Relaxed structures: amorphous SiO2/HfO2 with an oxide layer of 75% Mg and 25% Cs

Each slab has the added oxide between SiO2 below and HfO2 above. Learned potentials melted, quenched and relaxed it. DFT then relaxed only its middle, for up to 12 steps.

A slab (Cs2Hf24Mg6O103Si24), relaxed in r2SCAN:
159
Lattice="10.5 0 0 0 10.5 0 0 0 29" pbc="T T F"
O 3.771 7.743 5.461
O 9.585 5.311 5.564
O 9.933 0.17 5.739
O 9.465 2.635 5.687
O 1.26 6.575 5.738
O 5.697 9.625 5.741
O 1.648 9.165 5.839
O 7.476 1.032 6.102
O 9.752 8.157 6.117
O 6.062 6.858 6.232
Si 2.315 7.725 6.157
Si 5.131 8.196 6.248
Si 10.224 6.617 6.302
O 4.958 1.707 6.438
Si 9.016 1.282 6.455
Si 9.757 3.975 6.492
Si 0.182 9.459 6.455
Si 6.038 0.501 6.564
O 5.662 4.224 6.806
O 0.708 3.971 7.209
Si 4.71 3.021 7.376
O 3.136 3.356 7.404
Si 5.891 5.716 7.406
O 8.655 4.036 7.681
O 2.402 7.455 7.767
O 4.741 8.423 7.819
O 9.818 6.382 7.874
O 0.458 9.829 8.03
O 6.136 0.165 8.124
O 9.345 1.273 8.076
Si 1.774 3.389 8.275
O 4.539 5.926 8.297
O 7.151 5.95 8.395
Si 8.667 5.42 8.515
Si 3.788 7.325 8.574
O 1.317 1.88 8.706
Si 0.189 0.711 8.864
O 5.104 2.772 8.92
O 2.014 4.396 9.521
O 8.038 9.597 9.485
Si 6.649 10.428 9.621
O 9.08 5.326 10.063
O 3.842 7.593 10.151
O 10.291 0.096 10.335
O 6.745 1.375 10.394
Si 5.656 2.606 10.422
O 5.544 9.583 10.423
O 9.896 7.847 10.495
Si 9.187 9.334 10.621
Mg 5.174 5.588 10.814
O 6.211 4.004 10.921
Si 2.057 4.735 11.133
Si 9.816 6.326 11.135
Si 4.891 8.352 11.225
O 4.41 2.156 11.399
O 0.787 5.694 11.439
O 6.007 7.202 11.56
O 3.428 5.386 11.711
O 1.983 3.247 11.828
O 8.463 9.398 12.035
Si 3.323 2.62 12.508
O 8.917 6.304 12.474
O 4.175 8.796 12.545
Mg 7.586 7.78 12.658
Cs 7.712 3.222 13.291
Cs 0.124 0.191 13.416
O 3.005 1.364 13.483
O 3.89 3.608 13.682
Mg 3.79 10.093 13.789
Mg 3.899 5.553 13.983
O 10.399 2.846 14.18
O 0.34 7.592 14.303
Mg 9.434 6.365 14.375
O 7.854 7.688 14.618
O 2.395 9.208 14.785
O 5.476 5.339 15.21
Si 1.608 7.829 15.17
O 2.644 6.573 15.264
Hf 3.524 2.412 15.391
O 4.17 0.419 15.553
O 5.571 2.742 15.781
Hf 0.327 3.347 15.881
O 9.661 5.04 15.855
Si 7.626 8.633 15.884
O 8.708 9.919 15.939
O 2.331 4.047 15.963
O 6.247 9.453 16.038
O 1.757 1.504 16.125
Si 5.751 4.271 16.357
Hf 2.411 10.212 16.592
O 1.263 8.396 16.735
O 9.903 1.578 17.006
Si 8.768 0.448 17.198
Hf 5.5 0.487 17.175
Hf 2.844 5.698 17.224
O 7.913 7.677 17.241
O 7.126 4.301 17.281
Mg 8.559 5.722 17.306
O 7.438 1.367 17.535
O 4.569 4.487 17.522
O 4.005 1.917 17.57
O 4.072 7.136 17.603
O 3.88 9.865 17.884
O 0.896 6.291 18.049
O 0.689 3.413 18.104
O 1.289 10.226 18.407
O 9.1 9.991 18.493
Hf 0.599 1.545 18.806
Hf 0.708 8.29 18.776
O 6.14 9.8 18.803
Hf 7.752 3.14 18.936
O 9.031 4.754 19.03
Hf 3.972 3.216 19.057
Hf 4.39 8.361 19.052
Hf 7.674 8.568 19.126
O 2.64 4.796 19.156
Hf 0.546 4.855 19.391
O 5.915 2.601 19.547
O 9.34 2.055 19.646
O 6.078 7.358 19.639
O 9.492 7.534 19.607
O 2.431 7.798 19.64
O 2.369 2.074 19.667
O 0.676 3.485 21.235
O 4.182 3.484 21.229
O 7.68 3.486 21.232
O 0.681 8.736 21.245
O 4.183 8.737 21.245
O 7.685 8.739 21.246
O 0.68 0.958 21.432
O 4.181 0.957 21.431
O 7.681 0.958 21.439
O 0.682 6.21 21.433
O 4.182 6.211 21.428
O 7.681 6.213 21.433
Hf 2.431 2.075 21.715
Hf 5.931 2.073 21.717
Hf 9.43 2.076 21.721
Hf 2.433 7.327 21.726
Hf 5.932 7.328 21.725
Hf 9.432 7.329 21.727
Hf 0.681 4.739 22.819
Hf 4.181 4.737 22.813
Hf 7.679 4.737 22.817
Hf 0.681 9.992 22.828
Hf 4.18 9.992 22.828
Hf 7.681 9.99 22.832
O 2.431 0.642 23.249
O 2.432 3.446 23.184
O 5.93 3.444 23.186
O 9.427 3.446 23.192
O 2.433 5.886 23.247
O 5.929 5.885 23.246
O 9.431 5.886 23.247
O 2.431 8.698 23.199
O 5.932 8.696 23.201
O 9.434 8.698 23.202
O 5.928 0.639 23.253
O 9.432 0.641 23.253

A slab (Cs2Hf24Mg6O103Si24), relaxed in r2SCAN:
159
Lattice="10.5 0 0 0 10.5 0 0 0 29" pbc="T T F"
O 0.125 0.099 5.364
O 0.422 7.996 5.421
O 2.744 9.601 5.57
O 8.546 9.056 5.667
O 8.246 1.367 5.788
Si 1.164 9.407 5.829
O 8.871 6.288 5.931
O 7.656 3.997 5.972
Si 9.131 0.048 6.07
Si 9.46 7.758 6.151
O 4.395 0.877 6.52
O 6.388 6.367 6.508
O 4.925 8.612 6.585
Si 7.702 5.45 6.707
Si 7.792 2.586 6.778
Si 3.871 9.848 6.755
O 3.899 6.18 7.228
O 3.931 3.467 7.332
Si 5.206 7.167 7.268
O 6.352 2.299 7.431
O 1.158 9.436 7.441
Si 4.771 2.083 7.563
O 9.299 10.493 7.7
O 9.624 7.905 7.787
O 8.867 2.793 7.989
Si 3.706 4.853 8.163
Si 10.282 9.322 8.247
O 7.91 5.144 8.312
O 3.472 9.816 8.343
O 5.641 7.363 8.833
O 2.251 5.004 8.862
O 4.45 1.598 9.077
Si 8.786 3.986 9.1
O 4.881 4.855 9.367
O 10.209 4.597 9.594
Si 3.726 0.194 9.689
O 9.981 9.254 9.835
Si 5.506 6.28 10.038
O 2.173 0.375 10.156
O 8.818 1.06 10.152
Si 1.246 4.808 10.172
O 7.796 3.453 10.269
Mg 5.278 2.946 10.607
O 4.767 10.3 10.833
O 6.751 5.822 10.94
Si 9.125 10.165 10.918
O 1.536 3.433 10.97
O 4.423 6.99 10.978
Si 7.99 2.063 11.117
O 1.49 6.157 11.087
O 6.461 1.509 11.238
O 7.671 9.765 11.617
Si 1.456 10.432 11.575
O 1.895 8.866 11.731
O 3.929 2.943 11.86
O 10.372 10.437 11.929
Si 6.049 10.406 12.038
Si 2.409 2.733 12.195
Si 1.724 7.308 12.25
O 2.056 1.127 12.511
O 8.762 2.226 12.469
Si 4.674 7.487 12.514
Si 7.076 5.758 12.586
O 5.351 8.93 12.674
O 8.407 6.666 12.754
O 3.152 7.209 13.099
O 7.219 4.32 13.227
O 5.728 6.468 13.21
O 0.469 7.209 13.235
O 1.898 3.467 13.532
O 6.191 0.58 13.572
Si 9.45 7.224 13.87
Hf 8.314 2.807 14.323
O 9.11 8.69 14.414
Mg 7.772 10.052 14.497
O 10.001 3.737 14.813
Cs 2.9 9.838 14.839
Si 1.139 3.457 14.935
O 8.907 1.076 14.987
O 9.465 6.375 15.237
Cs 4.846 5.152 15.671
Hf 5.597 1.311 15.816
O 6.851 2.794 15.763
O 1.558 4.743 15.799
O 1.217 2.127 15.865
O 3.929 2.265 16.061
O 6.539 9.916 16.056
Mg 9.867 8.179 16.337
Mg 10.219 0.878 16.47
O 0.677 9.626 16.62
Hf 10.145 5.044 16.659
O 8.718 4.083 17.554
O 0.154 6.78 17.581
Hf 2.375 2.549 17.65
O 8.495 8.266 17.728
O 3.272 0.624 17.849
O 8.608 0.843 17.836
O 5.987 1.22 17.801
O 3.308 4.368 17.973
Hf 7.235 9.764 17.991
O 2.749 7.856 18.051
O 0.78 4.188 18.238
Hf 7.252 2.858 18.336
O 6.101 4.474 18.313
Hf 1.861 9.685 18.295
O 0.8 1.286 18.397
Hf 1.978 5.981 18.561
O 5.582 9.437 19.077
Hf 4.601 0.768 19.47
Hf 4.6 4.164 19.537
Hf 9.638 7.614 19.47
O 0.335 9.416 19.522
Hf 9.72 0.717 19.552
Mg 4.209 8.037 19.621
O 3.24 2.502 19.724
Mg 9.749 4.482 19.657
O 5.822 2.477 19.872
O 8.665 2.595 19.874
O 3.56 6.055 19.912
O 8.338 9.689 19.93
O 8.489 6.112 19.971
O 0.689 6.291 19.968
O 3.16 9.742 20.003
O 4.413 0.855 21.611
O 9.665 0.856 21.622
O 4.413 4.362 21.616
O 9.664 4.358 21.623
O 4.412 7.854 21.613
O 9.665 7.853 21.622
O 1.886 0.855 21.808
O 7.138 0.856 21.812
O 1.883 4.358 21.803
O 7.138 4.357 21.813
O 1.883 7.852 21.809
O 7.137 7.856 21.815
Hf 3.002 2.607 22.09
Hf 8.255 2.606 22.103
Hf 3.003 6.106 22.095
Hf 8.255 6.108 22.106
Hf 3.001 9.604 22.092
Hf 8.253 9.606 22.105
Hf 0.42 0.854 23.203
Hf 5.663 0.855 23.197
Hf 0.421 4.355 23.204
Hf 5.667 4.356 23.2
Hf 0.418 7.853 23.207
Hf 5.662 7.855 23.201
O 1.568 2.608 23.62
O 4.37 2.607 23.565
O 6.811 2.606 23.624
O 9.625 2.606 23.577
O 1.567 6.101 23.627
O 4.369 6.114 23.574
O 6.811 6.104 23.628
O 9.622 6.111 23.583
O 1.568 9.602 23.626
O 4.37 9.607 23.566
O 6.812 9.606 23.628
O 9.626 9.607 23.576

A slab (Cs2Hf24Mg6O103Si24), relaxed in r2SCAN:
159
Lattice="10.5 0 0 0 10.5 0 0 0 29" pbc="T T F"
O 7.008 1.477 5.431
O 7.602 4.289 5.464
O 7.91 9.407 5.516
O 3.692 1.853 5.631
O 3.615 4.779 5.731
O 8.846 6.849 5.689
O 2.352 7.379 5.807
O 5.194 10.15 5.835
O 0.074 8.82 6.039
O 2.514 9.981 6.133
Si 6.789 10.482 6.075
Si 7.038 2.917 6.201
Si 9.007 8.393 6.242
Si 7.943 5.652 6.336
Si 3.836 0.393 6.385
Si 3.943 3.288 6.386
Si 1.629 8.667 6.527
Si 2.973 6.073 6.554
O 6.534 6.389 6.648
O 5.534 3.272 6.741
O 1.665 5.462 7.305
O 8.116 2.613 7.367
O 2.869 3.189 7.615
O 4.109 6.675 7.56
O 8.678 5.124 7.7
O 6.96 10.434 7.696
O 8.649 8.45 7.84
O 0.127 3.354 7.919
O 3.984 0.674 7.99
Si 5.672 6.67 7.98
Si 1.584 4.051 8.083
Si 9.042 3.619 8.214
O 1.655 8.47 8.153
Si 7.398 9.168 8.616
O 6.181 8.06 8.675
O 5.913 5.393 8.948
Si 3.995 0.495 9.6
O 1.706 4.318 9.684
Si 1.852 8.678 9.739
O 8.723 3.488 9.784
O 5.623 0.372 9.96
O 2.881 9.917 10.012
O 7.926 9.522 10.055
O 2.634 7.382 10.356
O 0.391 8.977 10.413
Si 5.938 4.937 10.475
O 5.921 3.309 10.565
O 3.932 1.738 10.725
Si 5.607 1.759 10.904
O 7.378 5.399 11.098
Si 8.656 4.375 11.154
Si 1.129 4.452 11.18
O 4.643 5.633 11.157
O 10.124 5.086 11.256
Si 3.284 6.458 11.519
O 9.877 0.74 11.648
Mg 6.839 9.652 11.585
Si 10.051 9.611 11.67
O 1.144 3.001 11.906
O 2.142 5.417 11.993
O 6.643 1.283 12.086
O 8.387 3.412 12.399
O 8.69 9.173 12.5
O 5.216 9.441 12.554
O 3.646 7.298 12.838
Hf 8.598 1.535 12.901
O 0.652 9.248 12.894
Si 1.13 2.488 13.433
Si 4.365 8.576 13.545
O 1.816 1.019 13.584
Si 1.571 9.965 14.021
O 10.129 2.393 14.085
O 3.063 9.368 14.21
O 1.796 3.584 14.425
Mg 9.262 9.154 14.405
Cs 4.571 1.508 14.575
O 8.371 0.494 14.664
O 5.238 8.035 14.801
O 0.655 9.682 15.336
O 9.331 5.064 15.355
Cs 3.209 5.904 15.423
O 8.427 7.703 15.565
Hf 0.352 3.588 15.886
Si 9.33 6.472 16.171
O 6.742 2.509 16.316
Mg 7.734 4.238 16.413
O 6.544 5.772 16.379
O 0.298 7.146 16.405
Hf 6.412 7.737 16.357
Hf 8.047 0.955 16.618
O 1.188 1.983 16.574
O 6.709 9.893 16.592
O 9.242 2.949 17.28
O 1.06 4.654 17.405
Hf 0.658 9.172 17.394
O 9.697 0.149 17.491
O 8.95 5.933 17.701
O 4.819 7.415 17.665
O 4.346 4.022 17.756
O 4.627 0.732 17.893
O 2.142 7.837 18.026
Hf 5.642 2.472 18.119
Mg 5.677 5.526 18.135
Hf 0.513 1.599 18.345
Hf 0.686 6.356 18.409
O 7.109 8.172 18.48
O 7.169 1.063 18.61
Hf 6.08 9.909 18.55
O 1.636 10.437 18.583
O 7.007 4.065 18.665
O 10.181 8.194 18.831
Hf 8.877 4.017 19.248
O 2.092 2.437 19.301
Hf 3.65 7.463 19.307
Hf 3.199 4.037 19.437
Mg 8.556 7.382 19.435
Mg 3.28 0.733 19.462
O 2.227 5.829 19.582
O 9.869 2.43 19.834
O 4.743 5.788 19.843
O 4.545 9.283 19.816
O 4.672 2.477 19.901
O 9.859 5.681 19.896
O 8.669 0.541 21.503
O 3.419 0.558 21.503
O 8.669 4.042 21.497
O 3.42 4.052 21.496
O 8.669 7.544 21.501
O 3.419 7.56 21.5
O 5.949 0.549 21.696
O 0.699 0.551 21.698
O 0.699 4.048 21.698
O 5.948 4.049 21.692
O 0.697 7.553 21.7
O 5.948 7.552 21.694
Hf 4.833 2.299 21.982
Hf 10.085 2.298 21.984
Hf 4.837 5.801 21.978
Hf 10.086 5.798 21.983
Hf 4.832 9.301 21.985
Hf 10.082 9.301 21.987
Hf 7.418 0.544 23.087
Hf 2.169 0.554 23.09
Hf 7.421 4.044 23.082
Hf 2.174 4.051 23.085
Hf 7.42 7.544 23.085
Hf 2.171 7.554 23.087
O 1.024 2.303 23.515
O 3.467 2.307 23.458
O 6.272 2.297 23.509
O 8.714 2.292 23.455
O 1.029 5.803 23.509
O 3.47 5.804 23.451
O 6.276 5.797 23.506
O 8.718 5.788 23.456
O 1.022 9.306 23.516
O 3.465 9.305 23.46
O 6.271 9.297 23.513
O 8.713 9.289 23.461

A slab (Cs2Hf24Mg6O103Si24), relaxed in r2SCAN:
159
Lattice="10.5 0 0 0 10.5 0 0 0 29" pbc="T T F"
O 9.705 2.914 5.441
O 0.666 5.363 5.359
O 2.442 7.147 5.729
O 4.953 0.424 5.8
O 10.183 0.298 5.868
O 7.594 1.298 5.879
O 0.193 8.203 5.965
O 2.316 9.972 5.966
Si 9.18 1.547 6.218
Si 10.303 4.247 6.174
O 4.221 5.457 6.207
Si 0.956 6.766 6.182
O 5.508 2.968 6.335
O 4.506 8.368 6.427
Si 0.749 9.684 6.431
Si 6.073 1.426 6.481
O 6.653 5.391 6.472
Si 3.874 9.891 6.502
O 9.153 5.271 6.633
Si 3.725 6.947 6.665
Si 5.353 4.503 6.852
O 0.578 3.699 7.496
Si 7.882 5.614 7.478
O 9.308 1.839 7.816
O 0.909 6.389 7.781
O 6.154 0.969 8.047
O 7.91 7.113 8.128
O 0.769 9.697 8.064
O 3.804 10.355 8.066
O 3.369 6.848 8.261
O 5.13 4.514 8.473
Si 10.492 2.656 8.591
O 7.689 4.542 8.699
Si 4.909 0.551 9.016
O 1.204 1.643 8.969
Si 2.011 6.292 8.967
Si 0.994 0.077 9.414
Si 6.314 4.744 9.571
O 4.408 1.923 9.684
Si 7.837 7.113 9.787
O 10.099 3.437 9.926
O 1.339 7.527 9.861
O 2.415 5.243 10.147
O 6.471 6.232 10.166
O 5.242 10.032 10.239
O 2.147 9.882 10.346
O 10.196 0.1 10.422
O 9.151 6.342 10.358
O 7.683 8.505 10.488
O 6.085 3.703 10.775
Mg 7.253 10.262 10.925
Si 5.024 2.531 11.059
Si 1.854 8.446 11.089
Si 10.142 3.301 11.541
Si 2.292 5.929 11.676
O 2.996 7.425 11.712
O 5.871 1.313 11.773
O 9.275 2.002 11.924
Si 9.621 6.042 11.899
Si 4.932 10.386 11.892
Si 9.787 0.474 11.975
O 3.799 2.906 11.957
O 0.735 6.014 11.993
O 1.156 3.15 12.11
O 9.278 4.466 12.206
O 0.816 8.647 12.33
O 8.512 10.134 12.389
O 5.978 9.381 12.549
O 3.566 0.117 12.586
Mg 7.713 8.289 12.685
Si 2.579 3.41 12.87
O 2.899 5.017 12.859
O 8.942 6.941 12.958
O 0.421 0.456 13.149
Si 0.612 9.43 13.748
O 2.668 2.717 14.306
Mg 3.023 0.677 14.406
Mg 5.942 9.396 14.479
O 7.069 7.922 14.619
O 9.882 9.097 14.706
O 1.923 9.448 14.671
Cs 8.428 2.414 15.06
O 4.361 9.873 15.344
O 5.346 2.249 15.715
Hf 8.425 8.532 15.893
O 6.998 10.292 15.913
Cs 6.094 5.53 16.034
Mg 3.554 2.952 16.085
Hf 2.876 8.861 16.375
O 2.946 1.101 16.538
O 8.941 6.725 16.496
O 3.097 6.947 16.57
Hf 5.369 0.641 16.739
O 3.777 4.184 17.645
O 8.214 4.235 17.724
O 8.522 9.236 17.811
O 1.483 9.456 17.761
O 0.907 4.425 17.872
O 4.166 9.571 17.866
Hf 9.587 5.671 18.007
Hf 2.497 5.781 18.141
O 0.764 6.896 18.333
Mg 9.501 0.337 18.544
Hf 2.62 0.663 18.481
O 4.744 1.59 18.498
O 0.645 1.476 18.559
O 8.054 1.554 18.782
O 6.123 7.425 18.813
Hf 4.323 3.284 19.449
Hf 7.905 3.304 19.434
Hf 0.996 3.205 19.519
O 8.848 6.716 19.468
O 2.993 7.247 19.451
Hf 1.104 8.432 19.527
Hf 7.823 8.373 19.479
Hf 4.65 8.478 19.53
O 2.696 2.097 19.868
O 6.105 4.109 19.934
O 9.723 4.135 19.983
O 2.642 4.577 19.959
O 9.848 9.508 19.994
O 2.68 9.749 20.04
O 6.218 9.657 20.084
O 0.952 3.199 21.675
O 4.455 3.197 21.67
O 7.953 3.201 21.669
O 0.96 8.45 21.657
O 4.455 8.448 21.668
O 7.954 8.45 21.66
O 0.958 0.479 21.854
O 4.459 0.475 21.866
O 7.956 0.478 21.861
O 0.96 5.724 21.859
O 4.457 5.724 21.86
O 7.957 5.728 21.858
Hf 6.207 4.611 22.149
Hf 2.707 9.861 22.145
Hf 9.707 9.865 22.139
Hf 2.708 4.609 22.153
Hf 9.706 4.612 22.154
Hf 6.208 9.862 22.151
Hf 0.96 7.201 23.243
Hf 7.958 7.2 23.246
Hf 0.956 1.944 23.255
Hf 4.458 1.947 23.255
Hf 7.957 1.949 23.253
Hf 4.459 7.195 23.25
O 2.707 3.241 23.629
O 6.205 3.241 23.624
O 9.7 3.245 23.631
O 2.702 8.493 23.62
O 6.21 8.49 23.623
O 9.708 8.496 23.61
O 2.703 0.799 23.674
O 6.21 0.799 23.681
O 9.709 0.801 23.671
O 6.208 6.049 23.674
O 2.71 6.051 23.675
O 9.709 6.056 23.673

A slab (Cs2Hf24Mg6O103Si24), relaxed in r2SCAN:
159
Lattice="10.5 0 0 0 10.5 0 0 0 29" pbc="T T F"
O 9.567 7.525 5.276
O 6.724 8.22 5.254
O 1.742 6.793 5.732
O 4.538 7.1 5.775
Si 8.147 7.855 6.044
Si 5.357 8.448 6.193
Si 0.199 6.823 6.254
O 7.968 3.675 6.424
O 10.166 5.298 6.504
Si 3.17 6.574 6.504
O 4.016 9.436 6.535
O 6.979 1.038 6.717
O 5.403 3.307 6.704
O 3.407 5.007 6.755
O 8.493 9.266 6.826
O 7.877 6.436 6.888
Si 6.842 2.643 7.052
Si 8.683 5.002 7.11
O 6.141 8.973 7.55
Si 7.304 10.127 7.537
Si 4.506 4.257 7.671
O 0.11 7.643 7.656
O 3.148 7.397 7.908
Si 3.329 9.028 7.983
O 1.824 9.548 8.233
O 5.345 5.358 8.584
O 6.963 2.756 8.662
O 3.683 3.305 8.682
O 8.854 4.557 8.683
Si 0.592 8.653 8.82
O 7.638 0.006 9.064
O 9.391 1.949 9.31
O 4.172 9.455 9.299
O 10.077 9.801 9.303
Si 8.352 3.179 9.395
Si 9.007 0.395 9.811
Si 5.621 5.757 10.127
Si 3.292 3.892 10.2
O 1.917 4.81 10.159
O 5.333 7.314 10.203
O 1.117 7.955 10.188
Si 4.693 8.701 10.619
O 7.144 5.692 10.66
O 4.519 4.787 10.848
O 8.213 3.442 10.976
O 9.865 5.557 11.046
O 8.446 0.209 11.339
O 3.029 2.72 11.284
Si 0.914 5.212 11.401
O 5.815 9.563 11.399
Si 8.375 5.016 11.498
O 3.432 8.297 11.558
Si 1.832 8.021 11.653
Si 6.941 0.103 12.014
O 6.269 1.535 12.207
O 1.549 6.5 12.2
O 1.194 1.219 12.413
O 0.934 3.928 12.399
Si 1.943 2.645 12.539
O 1.288 9.102 12.715
O 8.171 4.86 13.038
Mg 7.402 3.022 13.111
O 3.476 0.126 13.236
Si 1.847 0.027 13.391
Mg 4.628 1.979 13.408
O 7.087 9.892 13.522
O 2.773 2.729 13.912
O 5.728 3.536 13.954
Mg 4.898 9.555 13.964
O 8.181 1.692 14.35
Si 7.201 0.488 14.797
O 1.36 0.269 14.891
O 5.57 0.766 14.94
Cs 2.604 5.743 15.059
Cs 9.225 6.183 15.236
O 4.618 8.171 15.198
O 5.679 5.773 15.388
Si 5.799 4.127 15.455
Mg 2.002 1.961 15.669
Mg 9.313 1.695 16.012
Si 5.629 7.255 16.048
O 7.834 0 16.183
O 0.419 2.937 16.187
O 4.453 3.524 16.181
O 7.19 3.737 16.211
O 7.098 7.885 16.248
Mg 4.835 1.157 16.685
O 3.005 1.798 17.446
O 5.01 7.184 17.58
O 9.396 7.685 17.845
Hf 7.765 9.018 17.793
O 9.043 2.312 17.885
O 2.127 7.445 17.931
O 5.475 10.01 17.873
O 5.803 2.194 17.988
O 2.178 4.556 17.982
O 9.178 4.892 17.979
O 2.216 9.94 18.045
O 9.524 10.169 17.974
Hf 0.293 3.623 18.061
Hf 4.016 3.531 18.243
O 5.697 4.744 18.193
Hf 7.414 3.575 18.288
Hf 3.84 8.715 18.363
Hf 0.537 8.772 18.474
O 7.302 7.422 19.208
O 0.638 2.089 19.331
Hf 2.348 0.948 19.42
Hf 5.789 0.886 19.527
Hf 9.243 0.999 19.487
Hf 2.157 6.081 19.487
Hf 5.661 6.241 19.491
Hf 9.138 6.296 19.451
O 7.526 10.102 19.716
O 3.983 2.131 19.775
O 7.485 2.134 19.83
O 3.933 7.396 19.84
O 0.425 4.858 19.897
O 3.882 4.866 19.928
O 0.434 7.362 19.872
O 7.498 4.942 19.957
O 0.506 10.131 20.011
O 3.983 10.077 19.959
O 2.213 0.757 21.611
O 5.725 0.758 21.608
O 9.218 0.764 21.608
O 2.222 6.006 21.603
O 5.717 6.009 21.606
O 9.217 6.012 21.603
O 2.219 3.477 21.799
O 5.718 3.479 21.796
O 9.218 3.484 21.803
O 2.216 8.729 21.801
O 5.718 8.731 21.805
O 9.217 8.734 21.799
Hf 0.469 4.596 22.086
Hf 3.968 4.595 22.087
Hf 7.467 4.598 22.086
Hf 0.467 9.849 22.092
Hf 3.967 9.843 22.091
Hf 7.467 9.849 22.093
Hf 2.217 2.01 23.194
Hf 5.719 2.012 23.19
Hf 9.218 2.011 23.195
Hf 2.216 7.257 23.189
Hf 5.717 7.258 23.192
Hf 9.216 7.262 23.188
O 0.465 0.716 23.569
O 3.97 0.715 23.561
O 7.472 0.717 23.569
O 0.469 3.159 23.618
O 3.968 3.157 23.616
O 7.465 3.16 23.615
O 0.47 5.965 23.558
O 3.968 5.963 23.561
O 7.466 5.966 23.56
O 0.465 8.406 23.616
O 3.964 8.405 23.62
O 7.468 8.407 23.618

A slab (Cs2Hf24Mg6O103Si24), relaxed in r2SCAN:
159
Lattice="10.5 0 0 0 10.5 0 0 0 29" pbc="T T F"
O 8.241 4.316 5.361
O 5.349 4.508 5.493
O 0.232 5.026 5.48
O 10.277 2.437 5.882
O 2.716 5.594 5.894
O 0.695 7.567 5.95
Si 9.689 3.949 6.066
O 0.072 10.287 6.128
Si 6.854 4.629 6.175
O 8.18 1.117 6.322
Si 1.188 6.043 6.297
O 2.595 9.152 6.309
Si 3.985 4.705 6.419
O 5.634 1.477 6.542
Si 0.996 9.025 6.617
Si 9.772 1.103 6.68
O 3.477 3.138 6.657
O 6.851 6.189 6.685
O 5.046 8.304 7.122
Si 7.044 1.832 7.237
O 6.988 3.467 7.327
Si 4.295 1.884 7.354
Si 3.743 9.258 7.458
Si 5.669 6.847 7.624
O 3.729 0.395 7.672
O 9.613 4.097 7.693
O 4.532 5.652 7.669
O 0.929 5.877 7.908
O 0.747 9.041 8.227
O 9.845 1.242 8.332
O 7.288 1.22 8.733
O 4.702 2.615 8.739
Si 10.188 5.199 8.732
O 3.22 8.6 8.851
O 8.946 6.193 9.016
O 6.398 7.083 9.049
Si 1.774 9.135 9.443
Si 8.784 1.323 9.529
O 1.974 0.183 9.816
O 2.607 3.692 9.916
Si 7.661 6.53 9.969
O 0.231 4.57 10.083
Si 4.008 2.947 10.193
O 8.876 2.669 10.424
O 9.213 0.149 10.6
O 7.189 5.091 10.573
O 1.065 8.373 10.672
Cs 5.979 9.73 10.748
Si 1.662 4.614 10.813
O 2.24 6.12 10.878
O 4.894 3.95 11.077
O 7.913 7.617 11.085
O 3.607 1.703 11.155
Si 2.524 0.473 11.327
Si 6.31 4.381 11.714
Si 1.366 7.201 11.729
O 3.357 9.748 11.867
Si 8.637 2.88 12.04
Si 10.005 0.33 12.062
O 1.085 0.83 12.069
O 7.03 2.994 12.18
O 10.418 6.474 12.177
O 1.339 4.233 12.376
O 9.257 4.199 12.733
Mg 8.914 7.833 12.672
O 9.206 1.567 12.775
O 6.16 5.299 13.005
O 9.875 9.549 13.008
Si 0.08 5.053 13.106
O 1.981 7.578 13.12
Mg 3.53 8.687 13.456
O 5.238 7.606 13.834
Si 6.35 6.46 14.126
O 7.875 7.077 14.206
O 0.357 5.506 14.595
O 2.655 10.306 14.595
Cs 2.973 2.96 14.766
Mg 0.577 10.384 14.841
Mg 1.2 7.238 14.963
O 2.902 7.95 15.442
O 5.898 5.825 15.605
O 10.477 8.646 15.719
O 0.578 1.596 15.757
Mg 4.687 7.399 15.77
Si 3.16 9.513 15.902
Mg 8.66 7.668 15.958
O 4.789 9.364 16.067
O 2.23 9.903 17.184
O 7.178 7.815 17.264
O 1.675 3.846 17.518
O 7.029 0.349 17.631
Hf 0.36 2.125 17.576
O 4.424 3.633 17.567
O 6.93 3.605 17.589
O 9.643 3.807 17.603
O 1.66 7.027 17.583
O 9.629 7.05 17.615
Hf 5.673 5.28 17.743
O 4.58 7.116 17.697
O 9.983 0.152 17.795
O 4.517 0.414 17.907
Hf 0.455 8.802 17.852
Hf 5.782 9.188 17.961
Hf 0.475 5.406 18.099
Hf 5.787 1.988 18.175
O 1.936 1.773 18.91
Hf 3.04 3.661 19.101
Hf 8.316 3.732 19.138
O 7.138 5.597 19.094
Hf 3.081 7.144 19.137
Hf 8.225 7.33 19.129
Hf 3.014 0.096 19.17
Hf 8.432 0.257 19.154
O 1.86 8.883 19.399
O 9.664 2.031 19.53
O 1.904 5.412 19.521
O 4.437 5.354 19.512
O 9.68 8.862 19.545
O 7.151 9.047 19.503
O 7.175 1.983 19.576
O 9.643 5.437 19.645
O 4.421 8.915 19.556
O 4.406 2.099 19.69
O 3.269 0.204 21.265
O 8.52 0.207 21.267
O 3.272 3.71 21.266
O 8.521 3.704 21.266
O 3.27 7.205 21.266
O 8.52 7.208 21.266
O 0.547 0.204 21.462
O 5.8 0.206 21.463
O 0.551 3.705 21.462
O 5.799 3.705 21.464
O 0.549 7.201 21.463
O 5.799 7.207 21.461
Hf 4.688 1.955 21.747
Hf 9.936 1.956 21.748
Hf 4.685 5.456 21.749
Hf 9.936 5.453 21.749
Hf 4.685 8.957 21.748
Hf 9.935 8.953 21.748
Hf 2.022 0.203 22.849
Hf 7.274 0.205 22.853
Hf 2.023 3.705 22.852
Hf 7.273 3.705 22.853
Hf 2.023 7.202 22.852
Hf 7.271 7.206 22.851
O 3.32 1.957 23.217
O 8.57 1.958 23.224
O 3.319 5.458 23.224
O 8.567 5.456 23.221
O 3.32 8.955 23.223
O 8.571 8.956 23.224
O 0.878 1.955 23.275
O 6.128 1.955 23.278
O 0.876 5.453 23.279
O 6.126 5.457 23.276
O 0.879 8.953 23.273
O 6.128 8.958 23.275
